Relaxed crystal structures

UFe2B6 (Immm), relaxed in r2SCAN:
{"group": "Immm", "cell": {"a": 3.07, "b": 6.266, "c": 8.272}, "sites": [["U", "2a", 0, 0, 0], ["Fe", "4j", 0.5, 0, 0.3453], ["B", "4h", 0, 0.1442, 0.5], ["B", "8l", 0, 0.2413, 0.3057]]}

CeCr2B6 (Immm), relaxed in PBE:
{"group": "Immm", "cell": {"a": 3.071, "b": 6.528, "c": 8.322}, "sites": [["Ce", "2a", 0, 0, 0], ["Cr", "4j", 0.5, 0, 0.3454], ["B", "4h", 0, 0.142, 0.5], ["B", "8l", 0, 0.2372, 0.3035]]}

Ti2VB6 (R-3m), relaxed in r2SCAN:
{"group": "R-3m", "cell": {"a": 5.213, "c": 9.461}, "sites": [["V", "3a", 0, 0, 0], ["Ti", "6c", 0, 0, 0.3333], ["B", "18g", 0.334, 0, 0.5]]}

HfTi2B6 (P6/mmm), relaxed in r2SCAN:
{"group": "P6/mmm", "cell": {"a": 3.064, "c": 9.933}, "sites": [["Hf", "1a", 0, 0, 0], ["Ti", "2e", 0, 0, 0.3389], ["B", "4h", "1/3", "2/3", 0.178], ["B", "2d", "1/3", "2/3", 0.5]]}

Ti2TaB6 (R-3m), relaxed in r2SCAN:
{"group": "R-3m", "cell": {"a": 5.279, "c": 9.748}, "sites": [["Ta", "3a", 0, 0, 0], ["Ti", "6c", 0, 0, 0.3328], ["B", "18g", 0.3319, 0, 0.5]]}
